Relaxed crystal structures

VOF (P42/m), relaxed in PBE:
{"group": "P4_2/m", "cell": {"a": 6.574, "c": 3.091}, "sites": [["V", "4j", 0.2356, 0.225, 0], ["O", "4j", 0.9481, 0.2469, 0], ["F", "4j", 0.5529, 0.254, 0]]}

VOF (Fddd), relaxed in PBE:
{"group": "Fddd", "origin": 1, "cell": {"a": 7.795, "b": 9.499, "c": 6.74}, "sites": [["V", "16e", 0.2001, 0, 0], ["O", "16f", 0, 0.1336, 0], ["F", "16d", 0.625, 0.625, 0.625]]}

VOF (P21/c), relaxed in PBE:
{"group": "P2_1/c", "cell": {"a": 6.152, "b": 4.591, "c": 5.63, "beta": 123.86}, "sites": [["V", "2a", 0, 0, 0], ["V", "2b", 0.5, 0, 0], ["O", "4e", 0.1628, 0.2995, 0.3116], ["F", "4e", 0.6533, 0.2898, 0.3113]]}

VNF (P42/m), relaxed in PBE:
{"group": "P4_2/m", "cell": {"a": 6.648, "c": 2.979}, "sites": [["V", "4j", 0.2389, 0.2124, 0], ["N", "4j", 0.9463, 0.2494, 0], ["F", "4j", 0.5527, 0.2598, 0]]}

VOF (P213), relaxed in PBE:
{"group": "P2_13", "cell": {"a": 4.953}, "sites": [["V", "4a", 0.9777, 0.9777, 0.9777], ["O", "4a", 0.3473, 0.3473, 0.3473], ["F", "4a", 0.6561, 0.6561, 0.6561]]}

VOF (Pca21), relaxed in PBE:
{"group": "Pca2_1", "cell": {"a": 5.628, "b": 4.606, "c": 5.106}, "sites": [["V", "4a", 0.8976, 0.7922, 0.25], ["O", "4a", 0.1307, 0.0247, 0.4133], ["F", "4a", 0.131, 0.4851, 0.0807]]}

VOF (P-6m2), relaxed in PBE:
{"group": "P-6m2", "cell": {"a": 3.274, "c": 3.938}, "sites": [["V", "1a", 0, 0, 0], ["O", "1c", "1/3", "2/3", 0], ["F", "1b", 0, 0, 0.5]]}
